Relaxed point defects in TlTb5Te4 (I4/m)

Each is one defect in a periodic cell, named by the atoms that it adds and removes. Nearby atoms may have rearranged, and its site needn't be the most stable one. Unless it was free, the lattice is the bulk crystal's, which may come from another functional.

One interstitial Fe atom (FeTb35Te28Tl7, net moment 1.5 μB), relaxed in r2SCAN+rVV10 with the lattice free:
71
Lattice="0.0045 -9.7604 0.0083 9.76 -0.0045 0.0005 14.6342 14.6155 21.5566" pbc="T T T"
Tb 8.788 -2.88 0.014
Tb 2.851 -0.967 0.008
Tb 6.807 -8.891 0.108
Tb 1.05 -6.854 0.1
Te 10.695 -6.836 3.136
Tb 7.716 -5.855 3.064
Tl 4.876 -4.91 3.072
Tb 11.8 -3.95 3.084
Te 8.822 -2.971 3.079
Tb 5.833 -2.075 3.077
Te 2.946 -0.964 3.076
Tb 9.754 -0.022 3.089
Te 6.807 0.915 3.133
Tb 3.918 2.013 3.089
Tb 4.877 -4.899 6.145
Tb 12.595 -0.981 6.139
Te 7.824 3.918 6.144
Te 11.684 -3.961 6.165
Tb 8.795 -2.865 6.151
Te 5.816 -1.949 6.159
Tl 9.753 -0.025 6.168
Tb 6.912 0.94 6.18
Te 13.691 1.906 6.162
Tb 10.711 2.815 6.177
Te 8.815 -2.975 9.238
Tb 15.594 -2.066 9.238
Te 12.708 -0.965 9.218
Tb 9.755 -0.025 9.236
Tb 13.68 2.019 9.231
Te 10.696 2.928 9.249
Tb 7.712 3.902 9.221
Tl 14.634 4.858 9.214
Tb 11.796 5.813 9.233
Te 6.805 0.921 9.252
Tb 12.598 -0.979 12.289
Tl 9.757 -0.021 12.311
Tb 16.674 0.93 12.329
Te 13.693 1.907 12.3
Tb 10.712 2.82 12.328
Te 17.585 3.913 12.301
Tb 14.633 4.858 12.283
Te 11.683 5.8 12.31
Tb 8.797 6.899 12.318
Te 15.575 7.805 12.308
Tl 14.639 4.854 15.333
Te 12.702 8.791 15.328
Te 16.558 0.917 15.399
Tb 13.676 2.012 15.372
Te 10.699 2.925 15.396
Tb 17.484 3.89 15.379
Tb 11.797 5.807 15.401
Te 18.578 6.779 15.388
Tb 15.603 7.69 15.395
Tb 19.497 9.738 15.38
Tb 14.705 4.769 18.374
Tb 12.547 8.877 18.351
Tb 20.481 2.831 18.465
Te 17.625 3.899 18.48
Te 21.485 5.822 18.509
Tb 18.561 6.897 18.454
Te 15.551 7.792 18.505
Tl 19.468 9.752 18.474
Tb 16.645 10.683 18.467
Te 13.687 11.673 18.47
Fe 13.639 6.809 20.015
Tl 14.633 4.849 21.545
Te 22.464 8.734 21.511
Tb 19.515 9.7 21.55
Te 20.44 12.618 21.543
Te 18.564 6.764 21.553
Te 16.571 10.708 21.554
